Relaxed structures from a DFT study of interstitial O near the interface of amorphous Al2O3 on bixbyite In2O3(001)

They can include metastable forms and reference structures, such as a clean host or a free molecule. Learned potentials proposed many of the starting structures, and made any amorphous part.

A periodic cell (Al44In48O139, charge -1, net moment 1 μB), relaxed in HSE06:
231
Lattice="10.1571 0 0 0 10.1571 0 0 0 26.5713" pbc="T T T"
O 9.613 3.158 0.005
O 6.551 4.005 0.162
O 1.991 4.619 0.3
O 3.851 9.448 0.299
In 2.646 7.76 0.946
In 7.892 2.659 1.128
In 0.088 4.928 1.052
In 0.202 9.822 1.084
In 5.253 0.55 1.22
In 2.702 2.8 1.153
In 5.275 5.392 1.186
In 7.569 7.736 1.175
O 9.303 1.217 2.131
O 4.181 4.013 2.24
O 1.138 6.406 2.192
O 6.267 9.083 2.15
O 3.964 6.772 2.311
O 1.699 9.153 2.442
O 3.644 1.329 2.53
O 8.749 4.117 2.492
O 6.731 6.304 2.521
O 9.038 8.651 2.507
O 6.48 1.71 2.625
O 1.378 3.582 2.661
In 7.797 0.116 3.333
In 2.617 5.22 3.293
In 4.898 2.667 3.744
In 9.974 2.667 3.679
In 5.484 7.736 3.657
In 0.46 7.754 3.663
In 2.65 0.157 3.982
In 7.773 5.216 4.042
O 6.424 3.673 4.832
O 9.085 6.799 4.821
O 3.993 8.719 4.764
O 8.73 1.27 4.882
O 1.337 1.701 4.853
O 3.641 4.135 4.912
O 1.722 6.346 4.899
O 6.769 9.182 4.866
O 6.304 6.435 5.24
O 1.242 9.112 5.226
O 4.085 1.332 5.277
O 9.194 4.034 5.266
In 0.144 0.502 6.229
In 2.678 2.711 6.227
In 7.767 2.701 6.228
In 5.204 4.899 6.232
In 0.146 5.588 6.226
In 2.662 7.778 6.216
In 7.739 7.78 6.211
In 5.219 9.968 6.204
O 6.329 1.368 7.19
O 1.264 4.061 7.223
O 4.092 6.445 7.212
O 9.168 9.131 7.187
O 1.71 1.298 7.599
O 6.792 4.136 7.568
O 8.727 6.378 7.57
O 6.402 8.762 7.632
O 3.635 9.212 7.554
O 9.111 1.741 7.653
O 4.018 3.675 7.682
O 1.328 6.827 7.661
In 7.745 0.181 8.406
In 2.68 5.262 8.442
In 0.493 2.723 8.771
In 5.575 2.727 8.779
In 4.856 7.811 8.757
In 9.947 7.807 8.766
In 2.68 0.19 9.113
In 7.763 5.271 9.1
O 6.796 1.319 9.944
O 4.018 1.764 9.947
O 9.121 3.698 9.886
O 6.413 6.856 9.855
O 1.327 8.787 9.9
O 8.725 9.24 9.941
O 1.708 4.158 9.997
O 3.631 6.415 9.978
O 6.369 4.1 10.316
O 9.192 6.463 10.343
O 4.088 9.187 10.325
O 1.258 1.395 10.367
In 5.199 0.572 11.332
In 7.79 2.753 11.289
In 0.145 4.921 11.319
In 5.254 5.649 11.297
In 7.732 7.827 11.292
In 2.686 7.86 11.315
In 0.123 10.031 11.31
In 2.68 2.725 11.357
O 4.132 4.09 12.185
O 6.299 9.185 12.232
O 9.184 1.415 12.384
O 1.24 6.474 12.373
O 6.422 1.86 12.63
O 6.806 6.41 12.626
O 9.106 8.808 12.646
O 8.764 4.164 12.663
O 4.035 6.922 12.701
O 1.692 9.24 12.668
O 1.365 3.699 12.768
O 3.621 1.366 12.859
In 7.686 0.18 13.432
In 2.737 5.323 13.417
In 0.415 7.805 13.825
In 4.93 2.799 13.853
In 9.998 2.784 13.943
In 5.521 7.794 13.949
In 7.893 5.362 14.18
In 2.554 0.13 14.298
O 3.865 4.328 14.836
O 8.941 7.031 14.888
O 6.998 9.002 14.87
O 4.178 9.136 14.988
O 1.069 1.488 15.114
O 6.734 3.638 15.081
O 8.683 1.184 15.199
O 5.806 1.326 15.19
O 6.136 6.203 15.286
O 2.156 6.351 15.278
O 9.374 4.214 15.376
O 1.114 8.993 15.437
Al 7.264 2.069 15.789
Al 8.013 8.125 15.947
Al 0.001 0.242 16.117
Al 4.778 0.236 16.079
O 3.342 1.24 16.296
Al 6.043 4.779 16.277
Al 3.103 4.999 16.315
O 1.643 3.946 16.455
Al 1.727 7.336 16.735
Al 1.922 2.166 16.791
Al 0.079 4.81 16.786
O 9.147 9.115 16.909
O 4.652 4.14 17.169
O 0.17 6.541 17.252
O 7.497 4.915 17.4
O 7.083 7.673 17.367
O 7.317 2.148 17.544
O 5.654 10.007 17.525
O 0.632 1.145 17.571
O 3.024 6.248 17.63
O 1.446 8.578 18.037
O 9.802 3.991 18.402
Al 7.508 6.351 18.41
Al 9.838 8.203 18.36
O 2.428 2.875 18.535
Al 8.027 3.511 18.466
Al 5.886 8.454 18.506
Al 4.155 3.279 18.626
Al 6.512 0.917 18.715
O 4.186 8.237 18.927
Al 0.746 0.756 19.326
Al 3.78 6.452 19.338
O 5.997 6.563 19.251
O 4.995 1.863 19.367
O 8.807 7.021 19.447
Al 2.593 8.8 19.365
Al 1.11 3.622 19.52
O 6.821 9.486 19.591
O 9.698 9.598 19.598
O 6.921 3.998 19.724
O 4.22 4.633 19.735
O 2.461 0.342 19.768
O 7.695 1.538 19.984
O 2.229 7.264 20.131
O 0.294 2.219 20.264
Al 5.926 5.359 20.633
O 1.832 4.763 20.656
Al 8.217 9.95 20.676
Al 3.987 1.056 20.804
Al 6.555 2.638 20.941
O 4.425 6.415 21.198
Al 8.527 6.896 21.264
O 3.116 2.472 21.549
Al 3.657 4.242 21.522
Al 1.574 6.353 21.475
O 5.604 1.289 21.729
O 7.281 5.79 21.716
Al 9.398 2.346 21.759
O 5.48 3.988 21.797
O 7.865 8.464 21.822
O 3.86 9.523 21.751
O 10.02 6.236 21.98
O 9.112 0.621 22.058
O 7.845 3.065 22.094
O 1.267 9.353 22.061
Al 4.036 7.773 22.239
O 0.265 3.516 22.627
O 2.41 7.277 22.783
Al 1.95 2.918 23.024
Al 6.924 4.259 23.107
O 2.879 4.514 23.109
Al 2.725 10.107 23.052
O 1.431 1.196 23.164
Al 0.072 10.108 23.303
Al 9.951 5.063 23.411
Al 6.926 8.332 23.382
Al 5.646 1.181 23.484
O 5.222 7.748 23.558
O 4 0.889 24.032
O 6.837 10.037 24.016
O 0.055 8.49 24.061
O 6.131 2.728 24.158
O 8.421 4.74 24.158
O 6.096 5.383 24.198
O 0.886 5.889 24.549
O 7.909 7.404 24.482
Al 1.72 7.652 24.491
O 2.463 9.292 24.579
O 9.479 0.975 24.77
O 1.69 3.163 24.793
Al 4.847 6.395 24.925
Al 2.42 4.867 25.129
Al 7.472 5.82 25.281
Al 7.92 0.335 25.376
O 3.132 6.793 25.382
Al 0.455 2.163 25.548
Al 9.422 7.774 25.476
Al 5.331 3.252 25.631
O 4.22 4.64 25.631
Al 3.197 0.413 25.656
O 6.041 6.751 26.317
O 4.232 1.972 26.403
O 0.865 8.074 26.408
O 8.574 9.142 26.373
O 1.586 1.108 26.533
O 6.939 1.167 26.526
O 8.784 6.331 26.567

A periodic cell (Al44In48O139, charge -2), relaxed in HSE06:
231
Lattice="10.1571 0 0 0 10.1571 0 0 0 26.5713" pbc="T T T"
O 1.588 1.302 0.079
O 6.531 4.099 0.076
O 8.78 6.303 0.074
O 3.836 9.668 0.237
O 2.036 4.682 0.44
In 2.737 7.976 0.895
In 7.919 2.693 1.028
In 0.224 9.915 1.043
In 5.302 0.655 1.11
In 0.067 4.929 1.115
In 7.613 7.809 1.123
In 2.713 2.811 1.212
In 5.328 5.472 1.241
O 9.296 1.258 2.125
O 6.27 9.142 2.092
O 4.205 4.095 2.243
O 1.083 6.43 2.223
O 3.964 6.871 2.284
O 1.714 9.218 2.444
O 3.687 1.379 2.534
O 8.708 4.115 2.487
O 6.766 6.382 2.52
O 9.039 8.716 2.499
O 6.491 1.78 2.554
O 1.379 3.612 2.713
In 7.785 0.164 3.287
In 2.606 5.288 3.257
In 0.449 7.808 3.639
In 5.499 7.807 3.625
In 4.914 2.703 3.724
In 9.956 2.677 3.668
In 2.665 0.194 3.972
In 7.774 5.245 4.033
O 1.329 1.71 4.846
O 6.428 3.694 4.821
O 9.085 6.824 4.812
O 3.996 8.748 4.761
O 6.768 9.216 4.84
O 8.715 1.285 4.873
O 3.641 4.16 4.895
O 1.728 6.372 4.9
O 6.294 6.459 5.221
O 1.242 9.129 5.221
O 4.092 1.359 5.272
O 9.185 4.053 5.258
In 0.136 0.507 6.211
In 2.672 2.73 6.201
In 7.763 2.711 6.216
In 5.196 4.915 6.212
In 0.148 5.605 6.202
In 2.658 7.791 6.202
In 7.731 7.793 6.189
In 5.213 9.981 6.192
O 6.327 1.37 7.18
O 1.253 4.064 7.204
O 4.083 6.449 7.203
O 9.162 9.131 7.176
O 3.631 9.212 7.546
O 1.707 1.298 7.585
O 9.103 1.736 7.637
O 6.776 4.134 7.551
O 8.715 6.376 7.554
O 6.393 8.762 7.615
O 4.009 3.677 7.67
O 1.321 6.828 7.654
In 7.742 0.173 8.392
In 2.666 5.254 8.426
In 4.849 7.8 8.743
In 0.49 2.709 8.751
In 5.557 2.712 8.763
In 9.93 7.79 8.755
In 2.662 0.17 9.1
In 7.755 5.25 9.081
O 6.398 6.831 9.835
O 6.778 1.288 9.928
O 4.007 1.73 9.925
O 9.103 3.664 9.861
O 1.313 8.762 9.893
O 8.707 9.213 9.932
O 1.697 4.131 9.976
O 3.619 6.394 9.962
O 6.359 4.07 10.294
O 9.176 6.433 10.327
O 4.074 9.156 10.316
O 1.236 1.362 10.352
In 5.188 0.531 11.324
In 2.666 2.679 11.338
In 7.773 2.707 11.276
In 0.123 4.875 11.298
In 5.234 5.609 11.274
In 2.673 7.825 11.307
In 7.712 7.791 11.28
In 0.107 9.993 11.31
O 4.116 4.041 12.148
O 6.28 9.136 12.24
O 1.22 6.425 12.348
O 9.157 1.357 12.379
O 6.405 1.809 12.614
O 8.744 4.112 12.623
O 6.785 6.361 12.599
O 9.085 8.758 12.635
O 1.334 3.638 12.733
O 4.02 6.869 12.685
O 1.673 9.187 12.664
O 3.603 1.295 12.83
In 2.716 5.263 13.38
In 7.656 0.101 13.462
In 4.897 2.72 13.846
In 0.381 7.739 13.81
In 9.994 2.702 13.922
In 5.513 7.719 13.954
In 7.863 5.292 14.142
In 2.561 0.047 14.304
O 3.751 4.185 14.786
O 8.919 6.947 14.866
O 6.997 8.893 14.91
O 6.676 3.572 15.021
O 4.174 9.036 14.992
O 5.804 1.199 15.142
O 1.047 1.383 15.093
O 8.665 1.099 15.19
O 2.158 6.27 15.245
O 9.315 4.121 15.316
O 6.121 6.126 15.268
O 1.1 8.89 15.428
Al 7.235 2.012 15.721
Al 7.997 7.992 16.003
Al 4.8 0.12 16.096
Al 10.146 0.126 16.128
O 3.349 1.143 16.238
Al 6.078 4.716 16.285
Al 3.037 4.887 16.276
O 1.564 3.838 16.403
Al 1.911 2.058 16.748
Al 1.684 7.225 16.702
Al 10.147 4.705 16.75
O 9.151 9.001 16.938
O 4.629 4.096 17.089
O 0.115 6.445 17.199
O 7.18 2.121 17.441
O 7.495 4.822 17.391
O 7.124 7.517 17.457
O 0.658 1.012 17.559
O 2.862 6.079 17.636
O 5.628 9.889 17.586
O 1.472 8.437 18.028
O 9.747 3.872 18.33
O 2.451 2.782 18.443
Al 9.877 8.039 18.38
Al 4.158 3.229 18.544
Al 7.974 3.337 18.542
Al 7.563 6.172 18.548
Al 5.928 8.323 18.631
Al 6.511 0.905 18.682
O 4.178 7.986 18.919
Al 0.812 0.645 19.335
O 5.001 1.859 19.335
Al 2.637 8.694 19.349
Al 1.085 3.549 19.362
Al 3.413 6.242 19.392
O 6.261 6.731 19.549
O 8.95 6.845 19.523
O 4.274 4.59 19.645
O 6.89 9.542 19.625
O 9.772 9.459 19.622
O 2.55 0.254 19.668
O 7.725 1.841 19.744
O 6.973 4.208 19.729
O 0.313 2.144 20.146
O 1.874 4.814 20.275
O 2.13 7.281 20.274
Al 5.939 5.454 20.733
Al 8.314 9.635 20.7
Al 4.006 0.993 20.79
Al 6.545 2.716 20.879
O 4.32 6.349 21.205
Al 3.695 4.168 21.37
Al 8.672 6.654 21.355
O 5.683 1.28 21.643
Al 9.349 2.255 21.579
O 3.143 2.419 21.597
Al 1.717 6.122 21.647
O 5.459 3.983 21.767
O 7.991 8.256 21.83
O 3.834 9.538 21.755
O 7.309 5.711 21.894
O 8.941 0.559 21.963
O 7.853 3.043 22.029
O 10.136 5.989 22.121
Al 3.999 7.801 22.231
O 1.324 0.345 22.257
O 0.246 3.279 22.534
O 2.595 4.707 22.662
O 2.42 7.332 22.858
Al 1.939 3.028 23.015
Al 2.816 0.219 23.138
Al 7.043 4.229 23.127
Al 10.126 0.002 23.247
Al 5.858 1.134 23.404
Al 7.017 8.207 23.388
O 5.277 7.662 23.498
Al 10.113 4.86 23.643
O 7.022 9.955 23.939
O 4.329 0.716 24.042
O 0.035 8.581 23.974
O 6.226 2.714 24.104
O 2.13 1.751 24.241
O 8.488 4.637 24.244
O 6.122 5.258 24.282
O 7.96 7.275 24.51
Al 1.732 7.864 24.459
O 1.201 3.89 24.637
O 2.463 9.44 24.577
O 9.562 1.053 24.681
O 0.72 6.259 24.763
Al 4.846 6.388 24.871
Al 8.039 0.309 25.326
O 4.029 4.69 25.29
Al 0.61 2.282 25.408
Al 5.302 3.434 25.433
Al 2.278 5.21 25.368
Al 7.5 5.71 25.365
Al 9.548 7.639 25.401
Al 3.193 0.682 25.544
O 3.132 6.924 25.454
O 4.261 2.159 26.341
O 5.991 6.762 26.302
O 8.648 9.102 26.3
O 0.908 8.238 26.429
O 7.046 1.145 26.472
O 9.68 3.17 26.568

A periodic cell (Al44In48O139, charge -2), relaxed in HSE06:
231
Lattice="10.1571 0 0 0 10.1571 0 0 0 26.5713" pbc="T T T"
O 9.652 3.248 0.088
O 6.527 4.145 0.086
O 8.808 6.332 0.07
O 1.551 1.403 0.225
O 3.832 9.761 0.242
O 2.12 4.769 0.519
In 2.785 8.062 0.939
In 5.318 0.706 1.113
In 7.905 2.747 1.082
In 7.644 7.849 1.134
In 0.251 9.978 1.065
In 0.099 4.975 1.15
In 2.744 2.866 1.265
In 5.355 5.527 1.269
O 6.285 9.183 2.098
O 9.295 1.298 2.168
O 4.245 4.148 2.283
O 1.076 6.465 2.276
O 3.989 6.924 2.317
O 8.711 4.165 2.535
O 6.793 6.435 2.538
O 9.054 8.759 2.516
O 1.734 9.26 2.475
O 3.713 1.424 2.568
O 6.498 1.822 2.58
O 1.396 3.663 2.758
In 7.796 0.203 3.301
In 2.621 5.34 3.274
In 5.517 7.857 3.639
In 9.963 2.721 3.687
In 0.455 7.857 3.663
In 4.932 2.744 3.753
In 2.678 0.241 3.993
In 7.786 5.291 4.061
O 6.439 3.737 4.849
O 9.096 6.868 4.839
O 4.009 8.792 4.78
O 8.72 1.324 4.901
O 1.336 1.749 4.865
O 3.65 4.203 4.92
O 1.745 6.413 4.927
O 6.778 9.258 4.857
O 6.301 6.501 5.24
O 1.252 9.17 5.244
O 4.099 1.402 5.301
O 9.196 4.092 5.292
In 0.141 0.546 6.222
In 2.676 2.772 6.212
In 7.774 2.75 6.233
In 5.203 4.955 6.227
In 0.162 5.643 6.214
In 2.668 7.831 6.215
In 7.737 7.831 6.202
In 5.219 10.018 6.204
O 6.333 1.405 7.191
O 1.259 4.099 7.223
O 4.092 6.486 7.222
O 9.167 9.168 7.185
O 1.711 1.336 7.599
O 6.779 4.168 7.569
O 8.718 6.412 7.573
O 6.398 8.796 7.631
O 3.639 9.248 7.559
O 9.107 1.77 7.66
O 4.011 3.716 7.689
O 1.33 6.86 7.668
In 7.747 0.207 8.394
In 2.669 5.289 8.433
In 0.495 2.747 8.76
In 5.556 2.742 8.763
In 4.854 7.833 8.751
In 9.932 7.822 8.753
In 2.66 0.2 9.105
In 7.76 5.281 9.091
O 6.395 6.85 9.845
O 6.776 1.315 9.931
O 4.006 1.763 9.932
O 9.109 3.705 9.868
O 1.315 8.788 9.882
O 8.705 9.243 9.933
O 1.702 4.171 9.995
O 3.62 6.416 9.979
O 6.351 4.096 10.304
O 9.186 6.469 10.345
O 4.069 9.178 10.319
O 1.236 1.401 10.363
In 5.182 0.552 11.311
In 2.67 2.72 11.342
In 7.771 2.736 11.26
In 0.135 4.92 11.312
In 5.223 5.624 11.282
In 2.668 7.84 11.309
In 7.705 7.815 11.273
In 0.106 10.018 11.291
O 4.12 4.063 12.197
O 6.268 9.153 12.222
O 9.153 1.383 12.37
O 1.228 6.445 12.414
O 6.409 1.826 12.604
O 8.732 4.14 12.605
O 6.776 6.383 12.608
O 9.068 8.79 12.622
O 1.672 9.218 12.609
O 4.003 6.87 12.7
O 3.595 1.323 12.825
O 1.358 3.688 12.753
In 7.644 0.128 13.427
In 2.73 5.288 13.465
In 4.905 2.72 13.831
In 0.358 7.792 13.801
In 9.985 2.734 13.871
In 5.503 7.721 13.94
In 7.844 5.3 14.142
In 2.52 0.081 14.269
O 3.858 4.223 14.856
O 8.918 6.952 14.861
O 6.988 8.911 14.872
O 4.147 9.03 14.933
O 5.786 1.187 15.118
O 1.029 1.497 15.082
O 6.691 3.529 15.061
O 8.639 1.09 15.201
O 9.335 4.162 15.245
O 6.092 6.096 15.264
O 1 9.07 15.287
O 2.213 6.242 15.393
Al 7.202 1.956 15.76
Al 8.016 8.037 15.94
Al 4.767 0.101 16.034
Al 10.095 0.173 16.062
O 3.327 1.115 16.179
Al 5.991 4.667 16.255
O 1.603 3.834 16.45
Al 3.109 4.829 16.361
Al 1.905 2.021 16.709
Al 10.156 4.648 16.692
O 9.159 8.995 16.917
Al 1.758 6.989 16.954
O 4.639 3.988 17.2
O 0.108 6.346 17.241
O 7.437 4.79 17.363
O 7.108 7.553 17.366
O 0.657 0.957 17.52
O 7.171 2.01 17.507
O 5.617 9.875 17.506
O 3.059 6.018 17.744
O 9.637 3.641 18.11
O 1.454 8.303 18.131
O 2.412 2.645 18.436
Al 7.908 3.349 18.401
Al 7.535 6.211 18.392
Al 9.811 8.058 18.367
Al 5.892 8.328 18.483
Al 6.459 0.791 18.718
Al 4.087 3.149 18.661
O 4.198 8.075 18.887
Al 0.925 3.374 19.178
O 6.003 6.379 19.195
Al 0.773 0.562 19.273
O 4.955 1.732 19.378
Al 3.89 6.311 19.41
O 8.815 6.87 19.468
Al 2.639 8.614 19.455
O 6.819 9.367 19.581
O 9.717 9.429 19.611
O 6.904 3.898 19.721
O 2.446 0.162 19.759
O 4.074 4.484 19.815
O 7.692 1.44 19.942
O 1.205 4.812 19.94
O 0.252 2.035 20.113
O 2.403 7.129 20.386
Al 6.058 5.307 20.691
Al 8.239 9.806 20.677
Al 4.049 0.913 20.841
Al 6.611 2.551 20.96
O 4.67 6.393 21.183
Al 1.53 5.826 21.26
Al 8.678 6.74 21.34
Al 9.413 2.224 21.622
O 3.227 2.393 21.596
Al 3.818 4.094 21.573
O 3.978 9.43 21.601
O 5.685 1.222 21.741
O 5.564 3.933 21.836
O 7.408 5.653 21.765
O 7.95 8.322 21.805
O 9.144 0.516 22.029
O 7.918 2.987 22.065
O 10.138 6.061 22.104
Al 4.162 7.713 22.177
O 2.58 4.963 22.387
O 1.571 0.555 22.512
O 0.389 3.167 22.567
Al 1.915 2.312 22.835
Al 7.098 4.215 23.133
O 2.678 7.934 23.077
Al 2.967 9.752 23.185
Al 0.095 0.072 23.404
Al 7.078 8.272 23.41
Al 5.813 1.094 23.502
O 5.368 7.675 23.525
Al 0.058 4.916 23.644
O 4.27 0.528 24.023
O 0.033 8.624 23.992
O 7.057 10 23.992
O 6.182 2.695 24.133
O 8.544 4.674 24.188
O 6.169 5.257 24.283
O 2.215 2.046 24.522
O 8.001 7.288 24.498
O 0.797 6.389 24.738
Al 1.755 7.963 24.654
O 9.622 1.139 24.763
O 1.074 4.074 24.808
O 2.197 9.661 24.792
Al 4.891 6.434 24.89
O 4.021 4.765 25.202
Al 8.09 0.372 25.367
Al 5.293 3.508 25.433
Al 2.274 5.266 25.418
Al 7.553 5.725 25.354
Al 9.562 7.669 25.411
Al 0.652 2.447 25.502
O 3.187 7.01 25.545
Al 3.134 0.82 25.556
O 6.031 6.79 26.309
O 8.672 9.137 26.312
O 4.294 2.223 26.353
O 7.078 1.188 26.506
O 0.907 8.236 26.498

A periodic cell (Al44In48O139, charge +2), relaxed in HSE06:
231
Lattice="10.1571 0 0 0 10.1571 0 0 0 26.5713" pbc="T T T"
O 6.903 1.144 0.066
O 6.514 4.071 0.061
O 10.017 2.892 0.179
O 1.885 4.548 0.183
O 3.92 9.336 0.325
O 9.289 1.855 0.803
In 2.684 7.671 0.911
In 0.343 9.615 0.974
In 0.115 5.026 1.116
In 7.583 7.737 1.139
In 2.739 2.854 1.166
In 5.246 5.452 1.151
In 5.212 0.477 1.296
In 7.407 2.817 1.354
O 9.911 1.344 1.96
O 4.252 4.001 2.215
O 1.175 6.464 2.173
O 6.292 9.043 2.184
O 3.976 6.742 2.324
O 8.734 4.066 2.419
O 1.771 9.094 2.412
O 3.627 1.344 2.535
O 6.761 6.291 2.478
O 9.077 8.778 2.465
O 6.464 1.619 2.742
O 1.399 3.705 2.657
In 7.753 0.006 3.449
In 2.666 5.263 3.366
In 5.481 7.703 3.698
In 0.481 7.783 3.693
In 4.841 2.674 3.821
In 10.066 2.795 3.781
In 2.659 0.143 3.996
In 7.763 5.247 4.058
O 8.784 1.296 4.724
O 1.364 1.722 4.848
O 6.438 3.67 4.784
O 9.077 6.829 4.777
O 3.987 8.708 4.754
O 3.647 4.141 4.921
O 1.712 6.372 4.896
O 6.741 9.138 4.915
O 9.183 4.077 5.241
O 6.307 6.416 5.229
O 1.249 9.134 5.204
O 4.069 1.316 5.288
In 0.159 0.502 6.236
In 7.75 2.702 6.217
In 2.666 7.784 6.249
In 2.684 2.701 6.285
In 5.212 4.903 6.274
In 0.149 5.612 6.256
In 7.733 7.76 6.265
In 5.195 9.959 6.257
O 6.339 1.366 7.15
O 1.258 4.06 7.201
O 4.09 6.446 7.204
O 9.169 9.131 7.158
O 6.798 4.133 7.54
O 1.701 1.284 7.593
O 9.113 1.746 7.571
O 8.727 6.363 7.552
O 6.393 8.758 7.644
O 3.624 9.212 7.553
O 4.025 3.672 7.678
O 1.323 6.831 7.652
In 7.749 0.178 8.407
In 2.675 5.259 8.461
In 0.484 2.716 8.776
In 5.574 2.716 8.796
In 4.854 7.803 8.789
In 9.948 7.805 8.788
In 2.669 0.18 9.135
In 7.764 5.256 9.11
O 6.418 6.834 9.837
O 6.796 1.31 9.917
O 4.012 1.748 9.929
O 9.109 3.676 9.861
O 1.328 8.777 9.893
O 8.727 9.23 9.92
O 1.699 4.14 9.978
O 3.631 6.403 9.969
O 6.365 4.083 10.296
O 9.193 6.446 10.32
O 4.08 9.171 10.319
O 1.245 1.385 10.35
In 5.19 0.553 11.331
In 7.79 2.736 11.289
In 0.143 4.904 11.317
In 5.255 5.627 11.299
In 2.679 7.842 11.32
In 7.724 7.811 11.287
In 0.117 10.022 11.315
In 2.677 2.705 11.356
O 4.13 4.065 12.171
O 6.293 9.165 12.212
O 9.177 1.398 12.374
O 1.239 6.454 12.351
O 6.415 1.838 12.607
O 8.765 4.146 12.642
O 6.808 6.386 12.604
O 9.095 8.79 12.628
O 4.032 6.899 12.685
O 1.679 9.223 12.655
O 3.621 1.341 12.841
O 1.365 3.68 12.757
In 7.673 0.162 13.421
In 2.74 5.299 13.403
In 4.931 2.776 13.838
In 0.395 7.774 13.797
In 9.998 2.758 13.928
In 5.514 7.773 13.931
In 7.891 5.337 14.163
In 2.553 0.1 14.277
O 3.904 4.334 14.828
O 8.935 7.005 14.877
O 6.981 8.985 14.855
O 4.167 9.105 14.979
O 1.067 1.447 15.091
O 6.738 3.607 15.06
O 8.684 1.15 15.189
O 5.813 1.302 15.171
O 6.141 6.189 15.256
O 2.131 6.3 15.253
O 9.375 4.189 15.358
O 1.112 8.935 15.424
Al 7.269 2.041 15.778
Al 7.99 8.095 15.921
Al 4.778 0.216 16.049
Al 10.142 0.199 16.09
Al 5.998 4.75 16.216
O 3.346 1.22 16.277
Al 3.099 4.982 16.297
O 1.651 3.917 16.456
Al 1.913 2.126 16.748
Al 0.092 4.801 16.747
Al 1.718 7.347 16.66
O 9.129 9.074 16.899
O 4.641 4.105 17.155
O 0.179 6.528 17.241
O 7.034 7.654 17.338
O 7.451 4.897 17.366
O 0.62 1.107 17.535
O 7.335 2.111 17.548
O 5.633 10.011 17.518
O 3.043 6.253 17.595
O 1.44 8.566 17.986
Al 9.84 8.125 18.311
Al 8.013 3.529 18.402
O 9.789 3.981 18.365
Al 7.449 6.33 18.368
O 2.428 2.8 18.524
Al 5.866 8.456 18.454
Al 4.147 3.228 18.588
Al 6.537 0.884 18.697
O 4.195 8.223 18.948
O 5.946 6.498 19.237
Al 0.733 0.701 19.264
Al 3.815 6.416 19.284
Al 2.58 8.746 19.289
O 5.011 1.839 19.399
Al 1.09 3.576 19.447
O 8.759 6.967 19.412
O 6.827 9.437 19.555
O 9.731 9.509 19.607
O 6.921 3.926 19.713
O 4.207 4.577 19.709
O 2.424 0.268 19.786
O 7.709 1.457 20.038
O 2.211 7.24 20.111
O 0.276 2.168 20.198
O 1.811 4.69 20.624
Al 5.905 5.277 20.596
Al 8.219 9.857 20.628
Al 3.933 1.005 20.765
Al 6.486 2.562 20.904
O 4.381 6.332 21.201
Al 8.491 6.818 21.211
Al 1.556 6.285 21.422
Al 3.624 4.232 21.476
Al 9.289 2.278 21.6
O 3.09 2.411 21.562
O 5.551 1.198 21.736
O 7.255 5.711 21.71
O 5.437 3.923 21.785
O 7.856 8.4 21.799
O 3.719 9.488 21.776
O 9.992 6.16 21.928
O 9.153 0.536 22.008
O 7.773 2.974 22.093
Al 3.987 7.721 22.194
O 0.194 3.38 22.583
O 2.349 7.279 22.725
Al 1.894 2.848 22.889
O 1.445 0.952 23.089
Al 6.902 4.227 23.059
O 2.788 4.5 23.052
Al 2.923 10.153 23.187
Al 9.919 4.979 23.336
Al 10.098 0.017 23.373
Al 6.931 8.298 23.352
Al 5.729 1.159 23.472
O 5.21 7.738 23.51
O 0.114 8.532 23.946
O 6.889 10.007 24.046
O 4.114 0.879 24.137
O 6.159 2.697 24.175
O 8.416 4.667 24.159
O 6.08 5.35 24.174
O 7.938 7.35 24.433
Al 1.751 7.61 24.427
O 0.838 5.853 24.483
O 2.578 9.21 24.581
O 1.742 3.042 24.679
O 9.447 0.991 24.775
Al 4.847 6.394 24.864
Al 2.396 4.818 25.012
Al 7.465 5.773 25.246
O 3.129 6.737 25.333
Al 0.661 1.939 25.413
Al 9.451 7.709 25.358
Al 7.891 0.339 25.457
Al 5.265 3.227 25.573
O 4.165 4.593 25.594
Al 3.291 0.32 25.711
O 6.036 6.763 26.271
O 0.897 7.955 26.294
O 8.635 9.101 26.325
O 1.673 0.91 26.439
O 4.241 1.947 26.46
O 8.792 6.289 26.552
